Relaxed crystal structures

Ti3V2W(PO4)6 (R3), relaxed in r2SCAN+U:
{"group": "R3", "cell": {"a": 8.655, "c": 20.748}, "sites": [["Ti", "3a", 0, 0, 0], ["Ti", "3a", 0, 0, 0.2114], ["Ti", "3a", 0, 0, 0.5043], ["V", "3a", 0, 0, 0.3569], ["V", "3a", 0, 0, 0.8604], ["W", "3a", 0, 0, 0.7202], ["P", "9b", 0.0074, 0.7104, 0.1074], ["P", "9b", 0.0389, 0.3685, 0.2753], ["O", "9b", 0.0086, 0.1758, 0.2774], ["O", "9b", 0.0254, 0.8278, 0.1656], ["O", "9b", 0.0218, 0.8266, 0.7876], ["O", "9b", 0.1308, 0.4543, 0.3373], ["O", "9b", 0.1313, 0.6675, 0.7121], ["O", "9b", 0.1527, 0.4742, 0.2167], ["O", "9b", 0.1654, 0.4771, 0.5995], ["O", "9b", 0.1713, 0.6835, 0.1027]]}

Hf3W2(PO4)6 (R3), relaxed in r2SCAN+U:
{"group": "R3", "cell": {"a": 8.812, "c": 21.685}, "sites": [["Hf", "3a", 0, 0, 0.003], ["Hf", "3a", 0, 0, 0.2212], ["Hf", "3a", 0, 0, 0.4859], ["W", "3a", 0, 0, 0.8549], ["W", "3a", 0, 0, 0.7106], ["P", "9b", -0.0113, 0.7041, 0.1088], ["P", "9b", 0.0399, 0.3882, 0.2652], ["O", "9b", 0.0059, 0.2009, 0.2681], ["O", "9b", -0.0036, 0.8073, 0.1653], ["O", "9b", 0.0297, 0.845, 0.7822], ["O", "9b", 0.1325, 0.4831, 0.3228], ["O", "9b", 0.156, 0.695, 0.7172], ["O", "9b", 0.1326, 0.4828, 0.2064], ["O", "9b", 0.1873, 0.4817, 0.5957], ["O", "9b", 0.1475, 0.6825, 0.1008]]}

Hf3WMo(PO4)6 (R3), relaxed in r2SCAN+U:
{"group": "R3", "cell": {"a": 8.823, "c": 21.63}, "sites": [["Hf", "3a", 0, 0, 0.003], ["Hf", "3a", 0, 0, 0.2212], ["Hf", "3a", 0, 0, 0.4863], ["W", "3a", 0, 0, 0.8545], ["Mo", "3a", 0, 0, 0.7095], ["P", "9b", -0.0112, 0.7038, 0.1088], ["P", "9b", 0.0391, 0.3871, 0.2656], ["O", "9b", 0.0058, 0.2004, 0.2684], ["O", "9b", -0.0044, 0.8067, 0.1654], ["O", "9b", 0.0293, 0.8446, 0.7816], ["O", "9b", 0.1299, 0.481, 0.3238], ["O", "9b", 0.1546, 0.6928, 0.717], ["O", "9b", 0.1335, 0.4828, 0.2071], ["O", "9b", 0.1867, 0.4822, 0.5955], ["O", "9b", 0.1477, 0.6823, 0.1012]]}

Hf3WMo(PO4)6 (R3), relaxed in r2SCANh:
{"group": "R3", "cell": {"a": 8.807, "c": 21.427}, "sites": [["Hf", "3a", 0, 0, 0.003], ["Hf", "3a", 0, 0, 0.2229], ["Hf", "3a", 0, 0, 0.4862], ["W", "3a", 0, 0, 0.8544], ["Mo", "3a", 0, 0, 0.7112], ["P", "9b", -0.0115, 0.704, 0.1096], ["P", "9b", 0.0396, 0.3879, 0.2663], ["O", "9b", 0.0064, 0.2015, 0.2702], ["O", "9b", -0.0042, 0.8067, 0.1667], ["O", "9b", 0.0291, 0.8445, 0.7826], ["O", "9b", 0.1315, 0.4847, 0.3245], ["O", "9b", 0.1561, 0.6946, 0.7177], ["O", "9b", 0.134, 0.4816, 0.2072], ["O", "9b", 0.1866, 0.4817, 0.5954], ["O", "9b", 0.1469, 0.6823, 0.1013]]}
